Relaxed point defects in Ba3ThRu2O9 (C2/c)

Each is one defect in a periodic cell, named by the atoms that it adds and removes. Nearby atoms may have rearranged, and its site needn't be the most stable one. Unless it was free, the lattice is the bulk crystal's, which may come from another functional.

One O vacancy (Ba24O71Ru16Th8), relaxed in r2SCAN:
119
Lattice="-5.9547 10.2367 -0.018 0 -20.4735 0 -0.1631 0 14.9343" pbc="T T T"
Th -2.971 -15.357 -0.005
Th -2.978 -5.131 0.009
Th -5.93 -0.02 -0.015
Th -5.949 10.228 -0.006
O -1.346 -16.258 1.192
O -4.363 -11.198 1.257
O -1.302 -6.03 1.305
O -4.319 -0.904 1.334
O -5.936 1.77 1.348
O -2.908 -13.544 1.403
O -1.529 -11.148 1.404
O -2.936 -3.342 1.353
O -1.555 -0.873 1.416
O -4.492 4.218 1.42
Ba -2.906 -8.588 1.466
O -5.753 -8.501 1.5
O -4.384 -6.088 1.533
Ba -5.96 -3.471 1.617
Ba -2.997 1.734 1.625
Ba -5.961 6.819 1.596
Ru -2.989 -11.93 2.492
Ru -5.916 -6.874 2.528
Ru -2.983 -1.72 2.496
Ru -5.964 3.405 2.488
O -1.481 -17.856 3.711
O -0.156 -15.472 3.722
O -4.422 -12.745 3.703
O -3.1 -10.3 3.675
Ba -0.045 -10.25 3.742
O -1.502 -7.59 3.737
Ba -2.97 -5.084 3.737
O -4.412 -2.542 3.69
O -1.611 -2.519 3.735
Ba -0.057 -0.039 3.744
O -4.631 2.568 3.712
Ba -3.013 5.109 3.741
O -1.615 -12.731 3.785
O -0.084 -5.202 3.756
O -3.037 -0.098 3.767
Ru -5.975 -6.861 4.909
Ru -3.045 -11.94 4.958
Ru -0.083 -6.821 4.972
Ru -3.041 -1.697 4.961
Ba -0.099 -13.696 5.839
Ba -3.031 1.716 5.831
Ba -6 6.805 5.839
O -5.857 -8.479 5.972
Ba -2.963 -8.547 5.988
O -4.503 -6.051 5.959
O -3.041 -13.574 6.087
O -4.438 -11.17 6.093
O -1.673 -11.095 6.107
O -3.042 -3.277 6.099
O -4.482 -0.915 6.07
O -1.628 -0.877 6.096
O -6.013 1.801 6.079
O -4.615 4.183 6.066
O -1.485 -16.255 6.191
O -1.456 -5.99 6.153
Th -6.027 -10.243 7.449
Th -3.065 -5.118 7.457
Th -6.011 -0.014 7.453
Th -3.064 5.117 7.468
O -4.45 -9.366 8.789
O -1.619 -9.302 8.817
O -3.097 -6.962 8.818
O -4.686 -4.263 8.821
O -6.023 -1.783 8.829
O -4.419 0.892 8.827
O -1.634 0.903 8.827
O -4.651 6.05 8.841
O -6.045 8.423 8.831
O -1.504 -14.453 8.867
O -1.542 -4.231 8.85
O -3.107 3.337 8.86
Ba -0.144 -17.071 9.115
Ba -3.044 -11.937 9.067
Ba -0.099 -6.802 9.094
Ba -3.078 -1.715 9.087
Ru -3.068 -8.546 9.955
Ru -6.055 -3.424 9.962
Ru -0.113 -3.409 9.979
Ru -3.071 1.707 9.968
O -3.06 -10.142 11.148
O -0.131 -15.321 11.207
O -1.459 -12.785 11.188
O -4.502 -7.76 11.195
O -1.718 -7.69 11.235
Ba -3.15 -5.129 11.202
O -0.144 -5.003 11.217
O -1.57 -2.662 11.173
O -4.692 -2.587 11.211
Ba -6.066 0.028 11.184
O -3.017 0.089 11.235
O -4.525 2.515 11.168
O -1.69 2.466 11.205
Ba -3.104 5.121 11.195
O -4.634 7.613 11.222
Ba -6.056 10.192 11.185
Ru -0.15 -13.664 12.436
Ru -3.129 -8.533 12.435
Ru -0.161 -3.413 12.441
Ru -3.131 1.698 12.432
Ba -0.161 -17.065 13.31
Ba -3.106 -11.958 13.313
Ba -0.168 -6.803 13.325
Ba -3.137 -1.706 13.325
O -1.603 -14.46 13.498
O -4.539 -9.39 13.529
O -1.63 -4.221 13.52
O -4.572 0.904 13.518
O -3.195 3.307 13.524
O -0.163 -12.029 13.573
O -1.775 -9.334 13.609
O -3.184 -6.931 13.606
O -4.783 -4.257 13.607
O -0.216 -1.82 13.555
O -1.731 0.93 13.641
O -4.734 6.043 13.606
